Relaxed surfaces of SmNiB4 (Cmmm)

Miller indices refer to the conventional cell with roughly a = 7.3 Å, b = 9.4 Å, c = 3.5 Å. A slab's termination, or an adsorbate's site, needn't be the most stable one. Unless it was free, the lattice is the bulk crystal's, which may come from another functional.

A (131) slab (40 B, 10 Ni and 10 Sm atoms), relaxed in r2SCAN:
60
Lattice="6.9078 0 0 -2.1506 7.8391 0 0 0 25.5104" pbc="T T F"
B 5.1 0.659 7.885
B 3.783 1.607 7.933
Sm 0.553 6.966 8
Ni 5.584 2.619 8.205
B 0.218 4.102 8.203
B 4.771 6.345 8.26
Sm 3.061 4.195 8.414
B 0.903 2.641 8.476
B -1.189 4.929 8.53
B 3.259 6.948 8.606
B 2.236 1.655 8.749
Ni 0.15 0.579 8.76
B -0.147 2.636 9.967
B 5.408 3.795 9.953
B 2.176 6.306 10.014
B 1.797 0.573 10.205
Ni 0.501 4.812 10.228
Sm 4.466 1.189 10.407
Sm 4.885 6.319 10.822
B 0.656 6.938 10.768
B 0.27 1.218 10.927
Ni 1.929 2.708 10.883
B 2.643 4.918 10.945
B 3.939 3.773 11.067
B 1.545 4.625 12.214
B 0.272 5.819 12.162
Ni 2.295 6.818 12.349
B 6.171 0.55 12.357
B 3.534 2.674 12.451
Sm -0.693 3.259 12.522
Sm 1.941 0.525 12.988
B 4.622 1.109 13.059
B 1.985 3.234 13.153
Ni 3.71 4.805 13.162
B -1.175 5.804 13.348
B 4.46 6.998 13.296
B 4.217 0.01 14.443
Ni 6.227 1.076 14.627
B 0.977 2.566 14.584
B 3.362 6.704 14.566
B 5.349 4.684 14.743
Sm 1.12 5.304 14.688
Sm 3.689 2.595 15.104
B -0.549 3.21 15.306
Ni -1.404 6.811 15.282
B 1.394 1.148 15.543
B 3.829 5.317 15.497
B 0.596 7.828 15.558
B 5.92 2.128 16.762
Ni 1.097 3.204 16.75
B 2.746 4.675 16.904
B 0.344 1.143 17.034
B 0.286 6.694 16.98
Sm 2.944 7.428 17.096
Ni 2.571 1.164 17.306
B 1.234 5.278 17.25
B -1.121 7.521 17.308
Sm 5.452 4.656 17.511
B 4.372 2.177 17.577
B 3.055 3.125 17.626

A (111) slab (32 B, 8 Ni and 8 Sm atoms), relaxed in r2SCAN:
48
Lattice="5.9662 0 0 1.4446 6.7551 0 0 0 26.9827" pbc="T T F"
B 2.7 3.317 7.848
B 1.292 4.113 7.956
Sm 3.517 6.162 8.06
B 3.137 2.002 8.641
B 1.423 2.347 8.611
Ni 6.622 5.817 8.757
B 4.298 0.88 9.307
B 6.096 0.983 9.288
Sm 5.183 3.453 9.693
Ni 2.241 4.082 9.809
B 2.115 6.346 10.229
B 5.24 6.166 10.319
B 3.589 5.532 10.702
B 6.735 5.41 10.812
Sm 2.231 1.481 11.094
Ni 5.172 0.894 11.444
B 1.297 4.006 11.692
B 3.137 4.032 11.663
B 4.306 2.75 12.379
B 6.096 2.779 12.367
Ni 2.227 5.903 12.554
Sm 5.18 5.273 12.887
B 0.663 1.337 13.204
B 3.836 1.236 13.282
B 2.13 0.558 13.7
B 5.304 0.458 13.779
Sm 2.231 3.276 14.096
Ni 5.184 2.646 14.429
B 1.315 5.771 14.616
B 3.105 5.799 14.604
B 4.274 4.518 15.32
B 6.114 4.544 15.291
Ni 0.795 0.901 15.539
Sm 3.736 0.313 15.889
B 0.675 3.14 16.171
B 3.822 3.018 16.281
B 2.171 2.384 16.664
B 5.296 2.204 16.754
Ni 5.17 4.468 17.174
Sm 2.228 5.097 17.29
B 5.837 0.811 17.695
B 1.668 0.914 17.676
Ni 0.789 2.732 18.226
B 4.274 6.548 18.341
B 5.988 6.202 18.371
Sm 3.894 2.387 18.923
B 6.119 4.436 19.027
B 4.711 5.232 19.135

A (201) slab (40 B, 10 Ni and 10 Sm atoms), relaxed in r2SCAN:
60
Lattice="6.9078 0 0 0.5071 6.8892 0 0 0 28.0936" pbc="T T F"
B 1.51 1.403 8.264
Ni 6.636 6.165 8.481
B 5.212 4.842 8.558
B 2.752 0.585 8.892
Sm 5.091 2.074 8.874
B 0.786 2.702 8.892
Sm 2.442 4.925 8.874
B 6.724 4.131 9.08
B 4.614 6.403 9.08
B 2.349 2.183 9.635
Ni 0.698 0.648 10.032
B 7.128 5.429 10.268
B 5.938 6.71 10.268
Ni 5.017 4.661 10.657
B 3.363 3.125 10.837
B 5.919 1.084 11.353
B 1.515 5.823 11.353
Sm 3.245 0.457 11.541
Sm 0.694 3.202 11.541
B 4.915 2.595 11.604
B 2.948 4.711 11.604
B 0.559 0.52 12.159
Ni 6.363 5.912 12.428
B 5.356 3.824 12.77
B 4.207 5.061 12.77
Ni 3.226 2.998 13.138
B 1.573 1.462 13.463
B 6.626 4.189 13.898
B 4.664 6.3 13.898
Sm 5.816 1.572 14.047
Sm 1.995 5.684 14.047
B 3.147 0.957 14.195
B 1.185 3.068 14.195
B 6.237 5.795 14.631
Ni 4.584 4.259 14.956
B 3.603 2.196 15.324
B 2.455 3.432 15.324
Ni 1.448 1.345 15.666
B 7.251 6.737 15.935
B 4.862 2.546 16.49
B 2.896 4.662 16.49
Sm 7.117 4.055 16.553
Sm 4.566 6.8 16.553
B 6.295 1.434 16.74
B 1.892 6.173 16.74
B 4.448 4.132 17.256
Ni 2.794 2.596 17.437
B 1.873 0.547 17.825
B 0.683 1.828 17.825
Ni 7.113 6.609 18.061
B 5.462 5.074 18.458
B 3.197 0.854 19.014
B 1.086 3.126 19.014
Sm 5.368 2.332 19.22
B 7.025 4.555 19.202
Sm 2.72 5.183 19.22
B 5.058 6.672 19.202
B 2.599 2.414 19.536
Ni 1.175 1.092 19.613
B 6.301 5.854 19.829

A (221) slab (40 B, 10 Ni and 10 Sm atoms), relaxed in r2SCAN:
60
Lattice="5.9662 0 0 1.4446 9.0552 0 0 0 25.5277" pbc="T T F"
B 1.388 0.942 7.915
B 2.988 0.947 7.943
Sm 3.683 7.412 7.979
Ni 2.193 2.902 8.194
B 5.193 5.192 8.215
B 2.118 5.255 8.212
Sm 5.176 2.456 8.34
B 3.631 4.739 8.505
B 6.646 4.641 8.574
Ni 6.581 6.822 8.724
B 1.533 9.041 8.686
B 5.739 9.031 8.777
B 3.126 3.653 9.94
B 1.305 3.644 9.961
B 2.083 7.961 9.991
B 5.261 7.907 10.175
Ni 2.259 5.67 10.294
Sm 2.224 1.047 10.407
Ni 5.175 0.59 10.779
Sm 5.187 5.238 10.807
B 3.573 7.438 10.765
B 6.751 7.388 10.929
B 6.089 2.707 11.033
B 4.311 2.681 11.059
B 1.304 6.333 12.215
B 3.103 6.354 12.177
B 3.85 1.587 12.442
B 0.646 1.678 12.353
Sm 2.233 3.781 12.542
Ni 2.235 8.433 12.468
Sm 5.178 7.951 12.986
B 2.116 1.091 13.086
Ni 5.176 3.3 13.06
B 5.32 0.999 13.174
B 6.107 5.399 13.312
B 4.308 5.378 13.351
B 7.288 9.026 14.495
B 3.099 9.051 14.469
B 6.626 4.344 14.599
Ni 0.791 2.088 14.749
Sm 2.224 6.495 14.721
B 3.838 4.294 14.763
Sm 3.742 1.631 15.12
Ni 5.152 6.062 15.233
B 2.15 3.825 15.352
B 5.328 3.772 15.537
B 4.284 8.079 15.588
B 6.106 8.089 15.567
B 1.671 2.702 16.751
B 5.878 2.692 16.842
Ni 0.83 4.911 16.804
B 3.779 6.993 17.023
B 6.731 7.091 16.954
Sm 0.79 0.221 17.188
B 2.218 6.541 17.312
B 5.293 6.478 17.315
Ni 5.218 8.83 17.333
Sm 3.728 4.321 17.549
B 2.978 1.731 17.584
B 4.578 1.736 17.613

A (021) slab (64 B, 16 Ni and 16 Sm atoms), relaxed in r2SCAN:
96
Lattice="7.3454 0 0 0 11.7011 0 0 0 26.6521" pbc="T T F"
Ni 1.198 0.143 8.063
Ni 6.147 0.143 8.063
B 0 1.787 8.204
B 3.673 7.576 8.189
B 1.606 2.074 8.446
B 5.739 2.074 8.446
B 2.21 7.256 8.64
B 5.135 7.256 8.64
Sm 3.673 10.171 8.725
Sm 0 4.292 8.784
B 2.773 1.03 9.148
B 4.572 1.03 9.148
Sm 3.673 3.563 9.269
B 0.838 6.811 9.294
B 6.507 6.811 9.294
Sm 0 9.343 9.3
B 3.673 6.426 9.514
B 0 0.462 9.692
B 2.043 5.776 9.989
B 5.303 5.776 9.989
B 1.639 11.553 10.017
B 5.706 11.553 10.017
Ni 1.302 2.031 10.587
Ni 6.043 2.031 10.587
Ni 2.348 7.915 10.656
Ni 4.998 7.915 10.656
B 1.664 4.258 10.995
B 5.682 4.258 10.995
B 2.04 10.105 11.011
B 5.305 10.105 11.011
B 0 3.767 11.327
B 3.673 9.618 11.332
Sm 3.673 0.554 11.66
Sm 0 6.368 11.704
B 2.733 3.121 11.902
B 4.612 3.121 11.902
B 0.94 8.961 11.924
B 6.405 8.961 11.924
Sm 3.673 5.647 12.179
Sm 0 11.487 12.215
B 0 2.439 12.407
B 3.673 8.286 12.414
B 1.63 1.953 12.786
B 5.716 1.953 12.786
B 2.036 7.805 12.794
B 5.309 7.805 12.794
Ni 1.3 4.142 13.333
Ni 6.045 4.142 13.333
Ni 2.373 9.996 13.319
Ni 4.973 9.996 13.319
B 2.043 0.484 13.866
B 5.302 0.484 13.866
B 1.636 6.333 13.858
B 5.709 6.333 13.858
B 0 5.852 14.238
B 3.673 11.699 14.245
Sm 3.673 2.651 14.437
Sm 0 8.491 14.474
B 2.732 5.177 14.728
B 4.613 5.177 14.728
B 0.939 11.017 14.75
B 6.406 11.017 14.75
Sm 3.673 7.77 14.948
Sm 0 1.883 14.992
B 0 4.52 15.32
B 3.673 10.371 15.325
B 1.633 4.033 15.641
B 5.713 4.033 15.641
B 2.009 9.88 15.657
B 5.336 9.88 15.657
Ni 1.325 6.223 15.996
Ni 6.021 6.223 15.996
Ni 2.371 0.405 16.065
Ni 4.975 0.405 16.065
B 2.034 2.585 16.635
B 5.312 2.585 16.635
B 1.63 8.362 16.663
B 5.715 8.362 16.663
B 3.673 1.975 16.96
B 0 7.712 17.138
Sm 3.673 4.795 17.352
B 2.835 7.327 17.358
B 4.511 7.327 17.358
Sm 0 10.576 17.383
B 0.899 1.407 17.504
B 6.446 1.407 17.504
Sm 0 3.968 17.927
Sm 3.673 9.847 17.869
B 1.463 6.882 18.012
B 5.883 6.882 18.012
B 2.066 0.363 18.206
B 5.279 0.363 18.206
B 3.673 0.65 18.448
B 0 6.562 18.463
Ni 2.474 2.294 18.589
Ni 4.871 2.294 18.589
